Relaxed point defects in Ni2GeSi (P21/m)

Each is one defect in a periodic cell, named by the atoms that it adds and removes. Nearby atoms may have rearranged, and its site needn't be the most stable one. Unless it was free, the lattice is the bulk crystal's, which may come from another functional.

One interstitial C atom (CGe16Ni32Si16), relaxed in r2SCAN with the lattice free:
65
Lattice="-5.1979 -6.827 -5.7741 -5.1913 -6.827 5.7492 -5.1913 6.8271 5.7492" pbc="T T T"
Ni -5.168 -5.931 -4.075
Ge -3.546 -4.232 -3.395
Ge -6.804 -5.989 -2.421
Ni -5.195 -4.283 -1.742
Ni -7.862 -7.704 -1.138
Ni -7.843 -4.304 -1.072
Si -9.464 -9.398 -0.512
Si -9.437 -6.048 -0.467
Si -9.433 -2.571 -0.543
Si -4.25 -2.571 -0.493
Si -6.148 -7.625 0.323
Si -6.153 -4.281 0.418
Si -6.153 -0.86 0.418
Si -0.933 -0.833 0.461
Ni -7.718 -9.398 0.951
Ni -7.727 -6.047 1.021
Ni -7.745 -2.571 0.973
Ni -2.534 -2.571 0.995
Ni -2.532 0.823 0.993
Ni -7.727 0.906 1.021
Ni -10.372 -2.571 1.633
Ni -10.387 -9.398 1.665
Ni -10.359 -6.037 1.675
Ni -5.203 -5.986 1.653
Ni -5.203 -2.571 1.66
Ni -5.203 0.845 1.653
Ge -8.752 -4.293 2.285
Ge -3.591 -4.267 2.311
Ge -3.591 -0.874 2.311
Ge -8.752 -0.848 2.285
Ge -8.738 -7.737 2.354
Ge -3.522 2.407 2.379
Ge -11.996 -5.98 3.328
Ge -11.996 -2.571 3.294
Ge -6.826 -2.571 3.335
Ge -12.009 -9.398 3.356
Ge -6.809 -5.977 3.365
Ge -6.809 0.836 3.365
Ni -10.381 -4.319 3.933
Ni -10.381 -0.822 3.932
Ni -10.386 -7.685 4.007
Ni -5.21 -4.263 4.007
Ni -5.21 -0.879 4.007
Ni -5.182 2.457 4.106
Ni -13.053 -4.264 4.611
Ni -13.034 -7.665 4.678
Ni -7.843 -7.661 4.713
Ni -7.876 -4.262 4.68
Ni -7.875 -0.879 4.68
Ni -7.843 2.52 4.713
Si -9.443 -2.571 5.194
Si -9.433 -5.975 5.253
Si -14.628 -5.921 5.283
Si -9.433 0.834 5.253
Si -11.339 -4.344 6.073
Si -6.16 -4.253 6.178
Si -6.16 -0.888 6.178
Si -6.124 2.519 6.21
C -10.865 -2.571 6.514
Ni -7.724 0.863 6.743
Ni -7.739 -2.571 6.805
Ge -8.714 -0.721 8.128
Ni -10.01 -2.571 8.174
Ge -12.023 -2.571 9.242
Ni -10.374 -0.771 9.855

One interstitial He atom (Ge16HeNi32Si16), relaxed in r2SCAN with the lattice free:
65
Lattice="-5.1597 -6.8711 -5.7332 5.1597 -6.8711 5.7332 -5.1783 6.8711 5.7322" pbc="T T T"
Ni -5.171 -6.058 -4.067
Ge -3.555 -4.41 -3.472
Ge -3.549 -7.741 -3.387
Ni -5.182 -4.37 -1.674
Ni -2.642 -7.72 -1.056
Ni -2.639 -4.305 -1.051
Si -4.216 -6.034 -0.457
Si -4.281 -2.577 -0.35
Si -0.947 -11.191 0.432
Si -0.947 -7.704 0.432
Si -0.951 -4.277 0.429
Si -0.951 -0.876 0.429
Si -6.111 -4.291 0.471
Si -6.111 -0.862 0.471
Ni -2.524 -9.448 1.012
Ni -2.526 -6.012 1.029
Ni -7.702 -2.577 1.03
Ni -2.519 -2.577 1.039
Ni -7.682 0.804 0.996
Ni -2.526 0.859 1.029
Ni -0.016 -9.448 1.573
Ni -5.153 -6.025 1.696
Ni -0.012 -5.967 1.666
Ni -5.179 -2.577 1.746
Ni 0.006 -2.577 1.675
Ni -5.153 0.872 1.696
Ge -3.53 -7.744 2.341
Ge 1.605 -7.615 2.261
Ge -3.552 -4.299 2.337
Ge 1.61 -4.283 2.346
Ge -3.552 -0.854 2.337
Ge -3.53 2.59 2.341
He 1.318 -9.448 3.331
Ge -1.547 -9.448 3.371
Ge -1.626 -6.008 3.366
Ge -6.803 -2.577 3.396
Ge -1.615 -2.577 3.37
Ge -6.785 0.864 3.365
Ge -1.626 0.854 3.366
Ni -5.179 -4.301 4.006
Ni -0.017 -4.293 4.025
Ni -5.179 -0.852 4.006
Ni -0.017 -0.861 4.025
Ni -5.166 2.571 4.007
Ni -0.022 -7.655 4.059
Ni -2.634 -7.749 4.674
Ni 2.52 -7.72 4.682
Ni -2.643 -4.297 4.681
Ni 2.518 -4.304 4.677
Ni -2.643 -0.856 4.681
Ni -2.634 2.595 4.674
Si -4.22 -6.018 5.241
Si -4.212 -2.577 5.22
Si -4.22 0.865 5.241
Si -4.224 4.294 5.243
Si 0.944 -5.991 5.276
Si 0.943 -2.577 5.252
Si -0.963 -4.293 6.192
Si -0.963 -0.861 6.192
Ni -2.522 0.914 6.729
Ni -2.549 -2.577 6.764
Ni 0.011 -2.577 7.41
Ge -1.573 -2.577 9.105
Ge -1.625 0.854 9.099
Ni -0.007 -0.853 9.74

One interstitial F atom (FGe16Ni32Si16), relaxed in r2SCAN with the lattice free:
65
Lattice="-5.2404 -6.7715 -5.7307 -5.2369 -6.8335 5.7808 -5.2583 6.7882 5.7095" pbc="T T T"
Ni -5.256 -5.943 -4.036
Ge -3.646 -4.216 -3.354
Ge -6.972 -6.008 -2.421
Ni -5.309 -4.499 -1.732
Ni -7.949 -4.241 -1.097
F -4.246 -1.967 -1.129
Ni -7.922 -7.689 -1.04
Si -9.518 -5.972 -0.513
Si -9.521 -2.527 -0.502
Si -9.522 -9.34 -0.421
Si -4.208 -3.277 -0.143
Si -6.287 -0.777 0.428
Si -6.223 -7.681 0.462
Si -6.316 -4.275 0.452
Si -0.973 -0.869 0.45
Ni -7.813 -5.954 0.985
Ni -7.825 -2.536 1.006
Ni -7.829 0.903 1.01
Ni -2.584 0.852 0.999
Ni -7.826 -9.368 1.088
Ni -2.466 -2.702 1.119
Ni -10.488 -5.939 1.648
Ni -5.219 0.855 1.646
Ni -10.483 -9.309 1.701
Ni -5.223 -5.968 1.679
Ni -5.284 -2.555 1.694
Ni -10.464 -2.532 1.676
Ge -8.862 -4.254 2.343
Ge -3.605 -0.906 2.281
Ge -8.853 -0.824 2.323
Ge -3.614 2.577 2.301
Ge -8.849 -7.58 2.353
Ge -3.621 -4.285 2.459
Ge -12.201 -5.864 3.322
Ge -6.834 -5.894 3.31
Ge -6.835 0.784 3.297
Ge -12.109 -9.385 3.369
Ge -12.102 -2.574 3.376
Ge -6.911 -2.572 3.358
Ni -10.715 -7.41 3.902
Ni -10.488 -4.256 4.026
Ni -10.505 -0.852 3.995
Ni -5.233 -0.916 3.985
Ni -5.233 2.53 3.981
Ni -5.26 -4.252 4.072
Ni -7.751 -7.445 4.643
Ni -13.191 -7.655 4.686
Ni -7.911 -4.264 4.698
Ni -13.187 -4.237 4.74
Ni -7.917 -0.871 4.672
Ni -7.802 2.41 4.656
Si -14.786 -5.956 5.312
Si -9.529 -5.944 5.266
Si -9.53 -2.559 5.269
Si -9.51 0.743 5.268
Si -6.121 2.521 6.136
Si -11.449 -4.264 6.196
Si -6.209 -4.282 6.227
Si -6.207 -0.868 6.151
Ni -7.806 -2.567 6.751
Ni -7.814 0.823 6.759
Ni -10.514 -2.568 7.433
Ge -8.858 -0.891 8.086
Ge -12.116 -2.572 9.156
Ni -10.465 -0.882 9.771

One interstitial O atom (Ge16Ni32OSi16), relaxed in r2SCAN with the lattice free:
65
Lattice="-5.2836 -6.6747 -5.7341 5.2623 -6.7237 5.8097 -5.3004 6.6586 5.75" pbc="T T T"
Ni -5.265 -5.857 -4.034
Ge -3.654 -7.533 -3.326
Ge -3.603 -4.198 -3.297
Ni -5.274 -4.191 -1.641
Ni -2.819 -7.546 -0.96
Ni -2.703 -4.18 -0.998
Si -4.337 -5.858 -0.367
Si -4.308 -2.496 -0.42
Si -0.958 -4.213 0.441
Si -0.96 -0.854 0.436
Si -6.26 -0.819 0.445
Si -0.991 -10.904 0.527
Si -6.236 -4.189 0.519
Si -1.131 -7.607 0.755
Ni -2.569 -2.55 1.029
Ni -7.889 0.826 1.043
Ni -2.557 0.858 0.999
Ni -2.633 -9.254 1.136
Ni -2.586 -5.846 1.086
Ni -7.88 -2.506 1.052
Ni -0.003 -5.841 1.747
Ni -5.287 -2.463 1.732
Ni -0.001 -2.538 1.708
Ni -5.294 0.881 1.661
Ni -5.295 -5.883 1.789
Ni -0.033 -9.362 1.973
Ge -3.539 -0.835 2.301
Ge 1.624 -7.56 2.426
Ge -3.677 -4.168 2.43
Ge 1.681 -4.17 2.417
Ge -3.619 2.469 2.412
Ge -3.669 -7.545 2.458
Ge -1.661 -5.867 3.43
Ge -6.921 -2.47 3.376
Ge -1.65 -2.519 3.378
Ge -7.029 0.796 3.371
Ge -1.616 0.851 3.364
Ge -1.692 -9.227 3.509
Ni -5.142 -0.411 3.771
Ni -0.002 -4.197 4.049
Ni -5.295 2.413 4.032
Ni 0 -7.554 4.105
Ni -5.314 -4.271 4.096
Ni -0.021 -0.861 4.082
Ni -2.72 -4.167 4.748
Ni 2.599 -4.156 4.746
Ni -2.591 -0.799 4.7
Ni -2.731 -7.552 4.786
Ni 2.583 -7.569 4.767
Ni -2.655 2.512 4.759
Si 0.977 -5.858 5.337
O -5.313 -1.444 5.323
Si -4.329 4.13 5.3
Si -4.337 -5.913 5.373
Si 0.939 -2.549 5.357
Si -4.206 0.921 5.35
Si -4.352 -2.8 5.575
Si -0.984 -4.217 6.205
Si -0.97 -0.886 6.253
Ni -2.575 -2.566 6.873
Ni -2.578 0.782 6.85
Ni -0.01 -2.58 7.517
Ge -1.652 -2.59 9.194
Ge -1.687 0.779 9.175
Ni -0.032 -0.898 9.845

One interstitial N atom (Ge16NNi32Si16), relaxed in r2SCAN with the lattice free:
65
Lattice="-5.3165 -6.5859 -5.8165 5.3165 -6.5859 5.8164 -5.3411 6.5858 5.8207" pbc="T T T"
Ni -5.282 -5.74 -4.075
Ge -3.665 -7.411 -3.374
Ge -3.669 -4.043 -3.363
Ni -5.305 -3.982 -1.709
Ni -2.745 -7.411 -1.049
Ni -2.723 -3.985 -1.043
Si -4.345 -5.707 -0.476
Si -4.323 -2.396 -0.307
N -5.165 -0.825 -0.334
Si -0.966 -10.726 0.412
Si -1.013 -7.411 0.401
Si -0.966 -4.096 0.412
Si -6.266 -4.048 0.414
Si -0.894 -0.825 0.463
Si -6.553 -0.825 0.741
Ni -2.629 -9.102 1.005
Ni -2.629 -5.72 1.005
Ni -7.96 -2.546 1.09
Ni -2.554 -2.422 1.087
Ni -2.554 0.772 1.087
Ni -7.96 0.895 1.09
Ni -0.019 -9.045 1.662
Ni -0.019 -5.777 1.662
Ni -5.304 -5.712 1.68
Ni 0.035 -2.496 1.741
Ni -5.37 -2.537 1.893
Ni -5.37 0.887 1.893
Ge 1.747 -7.411 2.342
Ge -3.701 -7.411 2.354
Ge -3.64 -4.092 2.435
Ge -3.64 2.442 2.435
Ge 1.648 -4.193 2.453
Ge -3.653 -0.825 2.482
Ge -1.717 -9.059 3.319
Ge -1.717 -5.763 3.319
Ge -1.6 -2.495 3.423
Ge -1.6 0.845 3.423
Ge -7.037 -2.52 3.49
Ge -7.037 0.869 3.49
Ni -0.121 -7.411 3.626
Ni 0.011 -4.254 4.107
Ni -5.31 -4.132 4.092
Ni -5.334 -0.825 4.088
Ni 0.014 -0.825 4.095
Ni -5.31 2.482 4.092
Ni 2.823 -7.411 4.726
Ni -2.806 -7.411 4.754
Ni 2.593 -4.251 4.773
Ni -2.698 -4.14 4.765
Ni -2.687 -0.825 4.771
Ni -2.698 2.489 4.765
Si 0.971 -2.529 5.34
Si -4.346 -5.749 5.396
Si -4.332 -2.473 5.367
Si -4.332 0.823 5.367
Si -4.346 4.099 5.396
Si 0.993 -5.84 5.509
Si -0.95 -4.188 6.23
Si -0.953 -0.825 6.243
Ni -2.58 -2.511 6.823
Ni -2.58 0.86 6.823
Ni 0.012 -2.524 7.497
Ge -1.614 -2.458 9.155
Ge -1.614 0.807 9.155
Ni 0.035 -0.825 9.908

One interstitial Li atom (Ge16LiNi32Si16), relaxed in r2SCAN with the lattice free:
65
Lattice="-5.1681 -6.8745 -5.7464 5.168 -6.8745 5.7465 -5.1798 6.8745 5.7391" pbc="T T T"
Ni -5.169 -6.009 -4.056
Ge -3.533 -7.736 -3.457
Ge -3.555 -4.282 -3.405
Ni -5.195 -4.29 -1.734
Ni -2.636 -7.736 -1.071
Ni -2.668 -4.36 -1.027
Si -4.233 -6.026 -0.516
Si -4.226 -2.578 -0.496
Si -6.13 -4.295 0.426
Si -0.968 -11.164 0.466
Si -0.964 -7.736 0.464
Si -0.968 -4.307 0.466
Si -6.14 -0.861 0.451
Si -0.973 -0.861 0.479
Ni -2.561 -9.433 1.032
Ni -2.561 -6.038 1.032
Ni -7.705 -2.6 1.019
Ni -2.545 -2.589 1.014
Ni -7.705 0.878 1.019
Ni -2.545 0.867 1.014
Ni -5.18 -6.001 1.635
Ni -0.028 -9.476 1.706
Ni -0.028 -5.995 1.706
Ni -5.171 -2.578 1.668
Ni -0.001 -2.588 1.691
Ni -5.171 0.856 1.668
Ge 1.464 -7.736 2.32
Ge -3.581 -4.304 2.329
Ge 1.613 -4.315 2.342
Ge -3.576 -0.861 2.322
Ge -3.581 2.581 2.329
Ge -3.606 -7.736 2.357
Ge -6.797 -2.561 3.349
Ge -6.797 0.839 3.349
Ge -1.655 -9.453 3.379
Ge -1.655 -6.018 3.379
Ge -1.635 -2.587 3.351
Ge -1.635 0.865 3.351
Ge -6.745 4.133 3.49
Ni 0.01 -0.861 3.925
Ni -0.027 -4.307 4.012
Ni -5.193 -0.861 4.035
Ni -0.042 -7.736 4.051
Ni -5.161 -4.22 4.055
Ni -5.161 2.498 4.055
Ni -2.677 -0.861 4.641
Ni -2.666 -7.736 4.697
Ni 2.548 -7.736 4.658
Ni -2.652 -4.285 4.682
Ni 2.5 -4.237 4.719
Ni -2.652 2.563 4.682
Si 0.935 -2.571 5.23
Si -4.234 -5.98 5.274
Si 0.942 -6.019 5.251
Si -4.23 -2.549 5.297
Si -4.23 0.826 5.297
Si -4.234 4.257 5.274
Si -0.887 -0.861 5.975
Si -0.962 -4.302 6.173
Ni -2.534 -2.557 6.77
Ni -2.534 0.835 6.77
Ni -0.012 -2.596 7.382
Li -1.427 -0.861 8.099
Ge -1.577 1.02 9.236
Ni -0.003 -0.861 9.865

One interstitial Be atom (BeGe16Ni32Si16), relaxed in r2SCAN with the lattice free:
65
Lattice="-5.1917 -6.8505 -5.7274 5.1917 -6.8505 5.7274 -5.2055 6.8505 5.7219" pbc="T T T"
Ni -5.187 -5.929 -3.995
Ge -3.589 -7.71 -3.403
Ge -3.583 -4.272 -3.4
Ni -5.201 -4.275 -1.705
Ni -2.674 -7.709 -1.058
Ni -2.636 -4.24 -1.042
Si -4.248 -5.989 -0.481
Si -4.284 -2.571 -0.452
Be -1.103 -2.571 -0.476
Si -0.979 -11.111 0.442
Si -0.979 -7.732 0.442
Si -6.144 -4.294 0.457
Si -6.144 -0.847 0.457
Si -1.013 -4.46 0.566
Si -1.013 -0.682 0.566
Ni -2.578 -9.421 1.032
Ni -2.589 -6.056 1.047
Ni -7.749 0.864 1.022
Ni -2.589 0.914 1.047
Ni -7.714 -2.571 1.058
Ni -2.593 -2.571 1.065
Ni -0.045 -2.571 1.631
Ni -0.024 -9.421 1.685
Ni 0.005 -6.063 1.732
Ni -5.21 -6.011 1.685
Ni -5.196 -2.571 1.699
Ni -5.21 0.87 1.685
Ge 1.609 -7.72 2.327
Ge -3.602 -4.311 2.349
Ge 1.603 -4.282 2.324
Ge -3.602 -0.831 2.349
Ge -3.614 -7.729 2.379
Ge -3.614 2.588 2.379
Ge -1.641 -9.421 3.375
Ge -1.64 -6.005 3.384
Ge -6.832 -2.571 3.373
Ge -1.628 -2.571 3.373
Ge -6.835 0.867 3.364
Ge -1.64 0.863 3.384
Ni -0.01 -7.717 4.022
Ni -5.234 -4.295 4.016
Ni -0.019 -4.302 3.995
Ni -5.234 -0.847 4.016
Ni -0.019 -0.839 3.995
Ni -5.248 2.617 4.065
Ni 2.556 -7.752 4.685
Ni -2.663 -7.681 4.699
Ni -2.68 -4.286 4.67
Ni 2.518 -4.283 4.67
Ni -2.68 -0.856 4.67
Ni -2.663 2.54 4.699
Si 0.944 -6.003 5.246
Si -4.29 -2.571 5.23
Si 0.94 -2.571 5.213
Si -4.083 4.28 5.227
Si -4.274 -5.998 5.265
Si -4.274 0.856 5.265
Si -0.961 -4.294 6.138
Si -0.961 -0.848 6.138
Ni -2.571 -2.571 6.677
Ni -2.557 0.845 6.75
Ni 0.012 -2.571 7.351
Ge -1.71 -2.571 8.856
Ge -1.643 0.842 9.091
Ni -0.056 -0.908 9.793
